Relaxed structures: Pnma Ca2SiO4(010) on Pna21 MgGeN2(010)

1 cell of Ca2SiO4(010) on 2 of MgGeN2(010), with [001] along [001]; the film is strained by +1.8% and −1.7% in the plane and +0.0% along its normal. The learned potential PET-MAD placed the film on the substrate, for up to three pairs of terminations. DFT then relaxed up to 6 Å on each side of the interface, with the rest of the substrate held and the rest of the film rigid, and the same atoms of each slab alone.

The interface (24 Ca, 24 Ge, 24 Mg, 48 N, 48 O and 12 Si atoms), relaxed in r2SCAN+rVV10:
180
Lattice="5.1618 0 0 0 10.9811 0 0 0 53.76" pbc="T T F"
N 3.082 2.248 7.119
N 3.082 7.739 7.119
Mg 5.083 2.253 7.278
Mg 5.083 7.743 7.278
N 0.708 0.36 7.395
N 0.708 5.85 7.395
Ge 2.46 0.684 7.555
Ge 2.46 6.175 7.555
Mg 2.57 3.246 8.847
N 3.285 5.142 8.799
Mg 2.57 8.737 8.847
N 3.285 10.633 8.799
Ge 5.141 5.087 8.904
Ge 5.141 10.577 8.904
N 0.475 3.3 9.013
N 0.475 8.79 9.013
N 0.487 0.559 10.43
N 0.487 6.05 10.43
Ge 5.115 2.349 10.542
Ge 5.115 7.84 10.542
Mg 2.586 0.473 10.6
Mg 2.586 5.964 10.6
N 3.26 2.425 10.662
N 3.26 7.916 10.662
N 0.681 3.075 12.079
N 0.681 8.566 12.079
Ge 2.541 3.15 12.202
Mg 0 5.024 12.184
Ge 2.541 8.641 12.202
Mg 0 10.514 12.184
N 3.069 4.941 12.317
N 3.069 10.431 12.317
N 3.069 2.195 13.723
N 3.069 7.686 13.723
Ge 2.541 0.405 13.839
Ge 2.541 5.896 13.839
Mg 0 2.278 13.856
Mg 0 7.769 13.856
N 0.681 0.33 13.961
N 0.681 5.82 13.961
N 3.262 5.161 15.376
N 3.262 10.651 15.376
Mg 2.58 3.212 15.481
Ge 5.122 5.086 15.498
Mg 2.58 8.703 15.481
Ge 5.122 10.576 15.498
N 0.488 3.295 15.614
N 0.488 8.786 15.614
N 0.488 0.55 17.02
N 0.488 6.04 17.02
Ge 5.122 2.34 17.135
Ge 5.122 7.831 17.135
Mg 2.58 0.467 17.153
Mg 2.58 5.957 17.153
N 3.262 2.415 17.258
N 3.262 7.906 17.258
N 0.681 3.075 18.672
N 0.681 8.566 18.672
Ge 2.541 3.15 18.795
Mg 0 5.024 18.777
Ge 2.541 8.641 18.795
Mg 0 10.514 18.777
N 3.069 4.941 18.91
N 3.069 10.431 18.91
N 3.069 2.195 20.316
N 3.069 7.686 20.316
Ge 2.541 0.405 20.432
Mg 0 2.278 20.449
Ge 2.541 5.896 20.432
Mg 0 7.769 20.449
N 0.684 0.339 20.564
N 0.68 5.822 20.564
Mg 2.554 3.229 22.002
N 3.245 5.186 21.999
N 3.268 10.658 21.978
Ge 5.109 5.123 22.117
Mg 2.612 8.7 22.063
Ge 5.13 10.58 22.108
N 0.458 3.319 22.171
N 0.514 8.798 22.176
N 0.475 0.577 23.632
Ge 5.059 2.339 23.643
N 0.492 6.056 23.641
Ge 0.054 7.864 23.735
Mg 2.584 0.435 23.817
N 3.187 2.364 23.811
Mg 2.578 6.026 23.843
N 3.363 7.902 23.873
Ge 2.261 3.478 24.92
N 0.524 3.191 25.145
N 0.834 8.664 25.17
Ge 2.589 8.932 25.16
Mg 5.026 5.239 25.532
Mg 0.147 10.526 25.534
N 2.978 4.899 25.585
N 3.241 10.502 25.613
Ca 4.242 2.266 26.773
O 0.521 0.566 27.174
O 0.028 5.905 27.284
Si 1.233 1.36 28.445
O 2.857 1.446 28.401
O 0.56 2.865 28.352
O 0.002 8.386 28.413
Ca 1.718 4.981 28.518
Si 4.602 6.854 28.481
O 2.995 6.834 28.597
Ca 4.119 10.286 28.556
O 0.568 0.656 29.759
O 0.196 6.192 29.819
Ca 1.637 8.022 29.981
Ca 4.213 2.481 30.13
O 2.692 4.225 30.483
O 3.142 9.812 30.513
Ca 1.554 0.052 31.836
O 2.698 2.013 31.8
O 0.377 3.451 31.782
Si 2.007 3.519 31.8
Ca 4.261 5.596 31.772
O 3.112 7.538 31.78
O 0.28 8.985 31.789
Si 3.814 9.027 31.799
O 2.655 4.274 33.107
O 3.147 9.765 33.106
Ca 4.192 2.474 33.478
Ca 1.611 7.966 33.476
O 0.567 0.672 33.849
O 0.075 6.164 33.848
Si 1.236 1.4 35.165
O 2.866 1.46 35.164
O 0.547 2.903 35.164
Ca 1.669 4.875 35.163
Si 4.568 6.892 35.163
O 2.937 6.955 35.162
O 0.096 8.395 35.163
Ca 4.137 10.364 35.163
O 0.567 0.676 36.483
O 0.073 6.165 36.481
Ca 4.192 2.474 36.85
Ca 1.611 7.965 36.85
O 2.653 4.274 37.219
O 3.147 9.765 37.217
Ca 1.551 0.075 38.536
O 2.677 2.044 38.536
O 0.356 3.483 38.538
Si 1.986 3.546 38.536
Ca 4.248 5.563 38.536
O 3.128 7.536 38.535
O 0.285 8.98 38.536
Si 3.816 9.04 38.535
O 2.655 4.274 39.852
O 3.147 9.765 39.852
Ca 4.192 2.474 40.223
Ca 1.611 7.966 40.221
O 0.567 0.672 40.594
O 0.075 6.164 40.593
Si 1.221 1.389 41.935
O 2.849 1.438 41.913
Ca 1.628 4.821 41.898
Si 4.592 6.943 41.879
O 2.966 7.005 41.91
O 0.101 8.455 41.858
Ca 4.145 10.407 41.867
O 0.483 2.857 41.965
O 0.636 0.573 43.248
O 0.169 6.258 43.171
Ca 1.646 8.101 43.501
Ca 4.093 2.319 43.781
O 2.651 4.158 43.822
O 3.297 9.887 44.049
Ca 4.148 5.424 44.893
O 0.224 3.604 45.016
O 3.284 7.484 45.047
Si 1.811 3.746 45.223
Ca 1.733 0.121 45.302
Si 3.9 8.994 45.302
O 0.376 8.89 45.403
O 2.44 2.255 45.536
O 2.083 5.099 46.175
O 3.084 9.463 46.626
Ca 1.83 7.452 46.655

The strained slab of Pnma Ca2SiO4(010) alone (24 Ca, 48 O and 12 Si atoms), relaxed in r2SCAN+rVV10:
84
Lattice="5.1618 0 0 0 10.9811 0 0 0 33.6" pbc="T T F"
O 0.488 0.978 7.021
Ca 4.406 2.993 6.995
O 4.663 5.338 7.481
O 5.02 8.181 8.111
O 2.946 1.548 8.241
Si 1.308 1.44 8.347
Ca 4.303 10.313 8.348
Si 4.388 6.691 8.433
O 0.69 2.95 8.604
O 2.799 6.835 8.637
Ca 1.56 5.017 8.752
O 0.711 0.541 9.597
O 0.067 6.283 9.833
Ca 1.503 8.127 9.863
Ca 4.211 2.337 10.143
O 3.214 9.861 10.404
O 2.738 4.174 10.477
O 0.375 3.424 11.737
O 3.053 7.573 11.685
O 0.263 8.989 11.739
Si 3.794 9.041 11.717
Ca 1.556 0.027 11.788
O 2.68 1.976 11.791
Si 2.003 3.488 11.771
Ca 4.202 5.611 11.755
O 2.648 4.269 13.058
O 3.139 9.761 13.057
Ca 4.185 2.469 13.428
Ca 1.604 7.961 13.426
O 0.559 0.667 13.8
O 0.068 6.159 13.798
Si 1.229 1.395 15.115
O 2.859 1.455 15.114
O 0.539 2.899 15.114
Ca 1.661 4.871 15.114
Si 4.56 6.887 15.114
O 2.93 6.951 15.112
O 0.089 8.39 15.114
Ca 4.13 10.359 15.114
O 0.56 0.671 16.433
O 0.066 6.161 16.432
Ca 4.185 2.469 16.8
Ca 1.603 7.96 16.801
O 2.646 4.269 17.169
O 3.14 9.761 17.168
Ca 1.544 0.07 18.487
O 2.67 2.039 18.487
O 0.349 3.478 18.488
Si 1.979 3.542 18.487
Ca 4.241 5.559 18.487
O 3.121 7.531 18.486
O 0.277 8.975 18.486
Si 3.809 9.035 18.485
O 2.648 4.269 19.803
O 3.139 9.761 19.802
Ca 4.185 2.469 20.173
Ca 1.604 7.961 20.171
O 0.559 0.667 20.545
O 0.068 6.159 20.543
Ca 1.62 4.817 21.849
Si 4.585 6.938 21.829
O 0.093 8.451 21.809
Ca 4.138 10.402 21.818
Si 1.213 1.384 21.886
O 2.842 1.434 21.864
O 0.476 2.852 21.915
O 2.959 7.001 21.86
O 0.162 6.253 23.122
O 0.629 0.568 23.198
Ca 1.639 8.096 23.452
Ca 4.085 2.314 23.731
O 2.643 4.153 23.772
O 3.29 9.882 23.999
Ca 4.14 5.42 24.844
O 0.217 3.599 24.967
O 3.276 7.48 24.998
Si 1.804 3.741 25.173
Ca 1.725 0.116 25.253
Si 3.892 8.99 25.252
O 0.368 8.885 25.354
O 2.433 2.25 25.486
O 2.076 5.094 26.126
Ca 1.822 7.447 26.606
O 3.076 9.458 26.577

The interface (24 Ca, 24 Ge, 24 Mg, 48 N, 48 O and 12 Si atoms), relaxed in r2SCAN+rVV10:
180
Lattice="5.1618 0 0 0 10.9811 0 0 0 53.76" pbc="T T F"
N 0.663 3.072 7.034
N 0.663 8.562 7.034
Mg 5.101 4.936 7.184
Mg 5.101 10.427 7.184
N 3.093 4.948 7.318
N 3.093 10.438 7.318
Ge 2.328 3.316 7.452
Ge 2.328 8.806 7.452
N 3.085 2.194 8.689
N 3.085 7.685 8.689
Ge 2.533 0.418 8.803
Mg 5.147 2.266 8.783
Ge 2.533 5.909 8.803
Mg 5.147 7.757 8.783
N 0.681 0.328 8.922
N 0.681 5.818 8.922
N 3.261 5.176 10.343
N 3.261 10.666 10.343
Mg 2.581 3.223 10.483
Ge 5.119 5.089 10.468
Mg 2.581 8.714 10.483
Ge 5.119 10.579 10.468
N 0.478 3.295 10.578
N 0.478 8.786 10.578
N 0.488 0.55 11.987
N 0.488 6.04 11.987
Mg 2.58 0.467 12.12
Ge 5.122 2.34 12.103
Mg 2.58 5.957 12.12
Ge 5.122 7.831 12.103
N 3.262 2.415 12.226
N 3.262 7.906 12.226
N 0.681 3.075 13.64
N 0.681 8.566 13.64
Mg 0 5.024 13.745
Mg 0 10.514 13.745
Ge 2.541 3.15 13.763
Ge 2.541 8.641 13.763
N 3.069 4.941 13.878
N 3.069 10.431 13.878
N 3.069 2.195 15.284
N 3.069 7.686 15.284
Ge 2.541 0.405 15.399
Mg 0 2.278 15.417
Ge 2.541 5.896 15.399
Mg 0 7.769 15.417
N 0.681 0.33 15.522
N 0.681 5.82 15.522
N 3.262 5.161 16.936
N 3.262 10.651 16.936
Mg 2.58 3.212 17.042
Mg 2.58 8.703 17.042
Ge 5.122 5.086 17.059
Ge 5.122 10.576 17.059
N 0.488 3.295 17.175
N 0.488 8.786 17.175
N 0.488 0.55 18.581
N 0.488 6.04 18.581
Mg 2.58 0.467 18.713
Ge 5.122 2.34 18.696
Mg 2.58 5.957 18.713
Ge 5.122 7.831 18.696
N 3.262 2.415 18.819
N 3.262 7.906 18.819
N 0.681 3.075 20.233
N 0.681 8.566 20.233
Mg 0 5.024 20.338
Mg 0 10.514 20.338
Ge 2.541 3.15 20.356
Ge 2.541 8.641 20.356
N 3.059 4.94 20.478
N 3.065 10.429 20.49
N 3.075 2.187 21.868
N 3.048 7.684 21.878
Ge 2.546 0.403 22.028
Mg 0.007 2.255 21.98
Ge 2.514 5.883 22.013
Mg 5.146 7.764 21.972
N 0.683 0.297 22.134
N 0.654 5.822 22.102
N 3.223 5.15 23.543
Ge 5.074 5.045 23.627
Mg 2.514 8.714 23.614
N 3.259 10.652 23.58
Mg 2.594 3.206 23.66
N 0.548 3.301 23.728
Ge 5.112 10.595 23.703
N 0.461 8.794 23.839
Ge 4.739 7.574 24.9
Ge 4.984 2.214 25.026
N 0.418 6.026 25.103
N 0.6 0.552 25.18
Mg 2.676 0.599 25.448
N 3.318 2.482 25.38
N 3.09 7.831 25.363
Mg 2.433 5.796 25.508
Ca 1.581 8.938 26.777
O 2.928 10.699 27.19
O 2.333 5.474 27.384
O 0.12 9.878 28.402
O 2.289 2.985 28.52
O 2.957 8.473 28.486
Si 3.657 9.963 28.489
Si 1.748 4.521 28.583
Ca 1.414 1.024 28.665
O 0.146 4.583 28.709
Ca 3.993 6.39 28.699
O 3.016 10.719 29.791
O 2.525 5.158 29.925
Ca 3.988 3.317 30.043
Ca 1.426 8.89 30.202
O 0.364 1.522 30.587
O 5.071 7.149 30.574
O 0.31 3.81 31.843
Ca 3.929 0.328 31.922
Si 1.02 2.327 31.873
O 2.648 2.367 31.864
Ca 1.448 5.761 31.87
O 2.75 7.921 31.856
Si 4.379 7.853 31.887
O 5.074 9.357 31.882
O 0.354 1.598 33.187
O 5.024 7.089 33.188
Ca 3.98 3.397 33.557
Ca 1.4 8.889 33.559
O 2.444 5.199 33.928
O 2.935 10.691 33.93
Ca 1.344 0.999 35.244
O 2.465 2.968 35.244
O 0.144 4.408 35.243
Si 1.775 4.471 35.244
Ca 4.037 6.488 35.244
O 2.915 8.46 35.245
O 0.074 9.903 35.245
Si 3.605 9.963 35.245
O 2.442 5.198 36.562
O 2.936 10.688 36.563
Ca 3.98 3.398 36.931
Ca 1.399 8.89 36.931
O 0.354 1.598 37.298
O 5.022 7.089 37.3
Ca 3.92 0.307 38.617
Si 1.023 2.323 38.616
O 2.654 2.383 38.617
O 0.335 3.827 38.616
Ca 1.456 5.8 38.617
Si 4.355 7.817 38.617
O 2.725 7.88 38.618
O 5.046 9.32 38.617
O 0.354 1.598 39.932
O 5.024 7.089 39.933
Ca 3.98 3.397 40.302
Ca 1.4 8.889 40.304
O 2.444 5.199 40.673
O 2.935 10.691 40.675
Ca 1.353 0.956 41.948
O 2.47 2.908 41.939
O 0.173 4.358 41.991
Si 1.8 4.42 41.96
Ca 3.997 6.542 41.979
O 2.852 8.506 42.045
O 0.056 9.925 41.994
Si 3.59 9.974 42.016
O 2.538 5.105 43.252
O 3.005 10.79 43.328
Ca 4.015 3.262 43.582
O 5.02 7.205 43.903
Ca 1.3 9.044 43.862
O 0.504 1.476 44.13
Ca 1.355 5.939 44.974
O 0.491 3.879 45.128
O 2.593 7.759 45.097
Si 4.18 7.617 45.304
Ca 4.101 0.261 45.383
Si 1.107 2.369 45.382
O 2.745 2.474 45.484
O 4.809 9.108 45.617
O 4.452 6.264 46.256
O 0.291 1.9 46.707
Ca 4.199 3.911 46.736
